Relaxed structures: Fm-3m GeTe(110) on Pm-3m BaSnO3(110)

1 cell of GeTe(110) on 1 of BaSnO3(110), with [1-10] along [001]; the film is strained by −1.9% and −1.9% in the plane and +1.2% along its normal. The learned potential PET-MAD placed the film on the substrate, for up to three pairs of terminations. DFT then relaxed up to 6 Å on each side of the interface, with the rest of the substrate held and the rest of the film rigid, and the same atoms of each slab alone.

The interface (7 Ba, 11 Ge, 21 O, 7 Sn and 11 Te atoms), relaxed in r2SCAN+rVV10:
57
Lattice="4.1233 0 0 0 5.8312 0 0 0 56" pbc="T T F"
O 2.063 4.471 6.544
Ba 0.001 5.684 7.553
O 0.001 2.621 7.696
Sn 2.063 2.974 7.794
O 2.062 1.304 8.992
O 2.058 4.23 9.365
O 4.123 0.017 10.624
Sn 2.061 5.826 10.628
Ba 4.121 2.889 10.674
O 2.062 1.458 12.097
O 2.062 4.373 12.097
Ba 0 0 13.554
O 0 2.916 13.554
Sn 2.062 2.916 13.554
O 2.062 1.458 15.012
O 2.062 4.373 15.012
O 0 0 16.47
Sn 2.062 0 16.47
Ba 0 2.916 16.47
O 2.062 1.458 17.928
O 2.062 4.373 17.928
Ba 0 0 19.386
O 0 2.916 19.386
Sn 2.062 2.916 19.386
O 2.062 1.458 20.843
O 2.062 4.373 20.843
O 0 0.011 22.322
Ba 0.001 2.907 22.295
Sn 2.062 5.824 22.295
O 2.072 4.324 23.705
O 2.054 1.378 23.855
O 0.002 2.86 25.145
Sn 2.058 2.949 25.232
Ba 4.122 5.829 25.171
O 1.971 4.603 26.459
Te 2.559 1.651 28.044
Ge 2.533 4.513 28.22
Ge 0.593 1.644 30.189
Te 0.634 4.553 30.34
Te 2.65 1.62 32.353
Ge 2.588 4.554 32.364
Ge 0.612 1.609 34.511
Te 0.612 4.525 34.511
Te 2.673 1.609 36.639
Ge 2.673 4.525 36.639
Ge 0.612 1.609 38.766
Te 0.612 4.525 38.766
Te 2.673 1.609 40.894
Ge 2.673 4.525 40.894
Ge 0.612 1.609 43.021
Te 0.612 4.525 43.021
Ge 2.675 4.675 44.987
Te 2.674 1.565 45.088
Te 0.614 4.462 47.252
Ge 0.618 1.653 47.536
Ge 2.678 4.659 49.117
Te 2.678 1.527 49.459

The strained slab of Fm-3m GeTe(110) alone (11 Ge and 11 Te atoms), relaxed in r2SCAN+rVV10:
22
Lattice="4.1233 0 0 0 5.8312 0 0 0 34.56" pbc="T T F"
Te 2.685 1.557 6.607
Ge 2.685 4.703 6.902
Ge 0.625 1.675 8.53
Te 0.623 4.491 8.77
Te 2.683 1.605 10.927
Ge 2.682 4.709 11.053
Ge 0.62 1.629 13.021
Te 0.62 4.545 13.021
Te 2.681 1.629 15.149
Ge 2.681 4.545 15.149
Ge 0.62 1.629 17.276
Te 0.62 4.545 17.276
Te 2.681 1.629 19.404
Ge 2.681 4.545 19.404
Ge 0.62 1.629 21.532
Te 0.62 4.545 21.532
Ge 2.683 4.696 23.497
Te 2.682 1.585 23.599
Te 0.622 4.482 25.763
Ge 0.626 1.673 26.046
Ge 2.686 4.679 27.627
Te 2.686 1.547 27.969
